Relaxed crystal structures

V12Mo24AlC24 (R-3), no spin, relaxed in r2SCAN:
{"group": "R-3", "cell": {"a": 10.317, "c": 22.017}, "sites": [["Al", "3a", 0, 0, 0], ["Mo", "18f", 0.1809, 0.1806, 0.0617], ["Mo", "18f", 0.3331, -0.0003, 0.0552], ["Mo", "18f", 0.3356, 0.5027, 0.0552], ["Mo", "18f", 0.5025, 0.3356, 0.0551], ["C", "18f", 0.1679, -0.001, 0.1127], ["C", "18f", 0.3424, 0.3418, 0.113], ["C", "18f", 0.499, 0.1664, 0.11], ["C", "18f", 0.1678, 0.4996, 0.1104], ["V", "6c", 0, 0, 0.169], ["V", "3b", 0, 0, 0.5], ["V", "9d", 0.5, 0, 0.5], ["V", "18f", 0.499, -0.0012, 0.1659]]}

VMo2C2 (P-3m1), no spin, relaxed in r2SCAN:
{"group": "P-3m1", "cell": {"a": 2.961, "c": 7.229}, "sites": [["V", "1a", 0, 0, 0], ["C", "2d", "1/3", "2/3", 0.1681], ["Mo", "2d", "2/3", "1/3", 0.3346]]}

V13Mo26C26Cl (R-3), no spin, relaxed in r2SCAN:
{"group": "R-3", "cell": {"a": 10.749, "c": 21.964}, "sites": [["Cl", "3b", 0, 0, 0.5], ["V", "3a", 0, 0, 0], ["V", "18f", 0.0756, 0.7694, -0.003], ["V", "18f", 0.1527, 0.5375, -0.0023], ["Mo", "6c", 0, 0, 0.2219], ["Mo", "18f", 0.0748, 0.7702, 0.2225], ["Mo", "18f", 0.1402, 0.5287, 0.2269], ["Mo", "18f", 0.3094, 0.0773, 0.2222], ["Mo", "18f", 0.5378, 0.3854, 0.2221], ["C", "6c", 0, 0, 0.3826], ["C", "18f", 0.0778, 0.7683, 0.3879], ["C", "18f", 0.154, 0.5392, 0.39], ["C", "18f", 0.3095, 0.0762, 0.3876], ["C", "18f", 0.5391, 0.3844, 0.3892]]}

V13Mo26C26O (R3), no spin, relaxed in r2SCAN:
{"group": "R3", "cell": {"a": 10.714, "c": 21.79}, "sites": [["O", "3a", 0, 0, 0.3783], ["C", "3a", 0, 0, 0.4972], ["C", "3a", 0, 0, 0.6172], ["V", "3a", 0, 0, 0], ["V", "9b", 0.0794, 0.7686, -0.0009], ["V", "9b", 0.1442, 0.5317, -0.0059], ["V", "9b", 0.3057, 0.077, 0.0016], ["V", "9b", 0.5354, 0.3821, 0.0017], ["Mo", "3a", 0, 0, 0.2227], ["Mo", "9b", 0.0757, 0.7678, 0.2212], ["Mo", "9b", 0.1556, 0.5389, 0.2242], ["Mo", "9b", 0.3103, 0.078, 0.2214], ["Mo", "9b", 0.5364, 0.3842, 0.2224], ["Mo", "3a", 0, 0, 0.7785], ["Mo", "9b", 0.0764, 0.7661, 0.7783], ["Mo", "9b", 0.1512, 0.5381, 0.7779], ["Mo", "9b", 0.3065, 0.0761, 0.7768], ["Mo", "9b", 0.5319, 0.3879, 0.7808], ["C", "9b", 0.0755, 0.7712, 0.3891], ["C", "9b", 0.1537, 0.5394, 0.3899], ["C", "9b", 0.3053, 0.076, 0.3884], ["C", "9b", 0.5389, 0.3844, 0.3891], ["C", "9b", 0.0769, 0.7689, 0.6117], ["C", "9b", 0.1545, 0.5384, 0.6109], ["C", "9b", 0.3062, 0.0758, 0.6105], ["C", "9b", 0.5392, 0.386, 0.6096]]}

HeV12Mo24C24 (R-3), no spin, relaxed in r2SCAN:
{"group": "R-3", "cell": {"a": 10.275, "c": 21.738}, "sites": [["He", "3a", 0, 0, 0], ["Mo", "18f", 0.1731, 0.1731, 0.0569], ["Mo", "18f", 0.333, -0.0001, 0.0551], ["Mo", "18f", 0.334, 0.5015, 0.055], ["Mo", "18f", 0.5015, 0.334, 0.055], ["C", "18f", 0.1669, -0.0001, 0.1109], ["C", "18f", 0.3337, 0.3342, 0.1109], ["C", "18f", 0.4997, 0.1665, 0.1105], ["C", "18f", 0.1668, 0.4998, 0.1106], ["V", "6c", 0, 0, 0.1671], ["V", "3b", 0, 0, 0.5], ["V", "9d", 0.5, 0, 0.5], ["V", "18f", 0.5006, -0.0004, 0.1656]]}
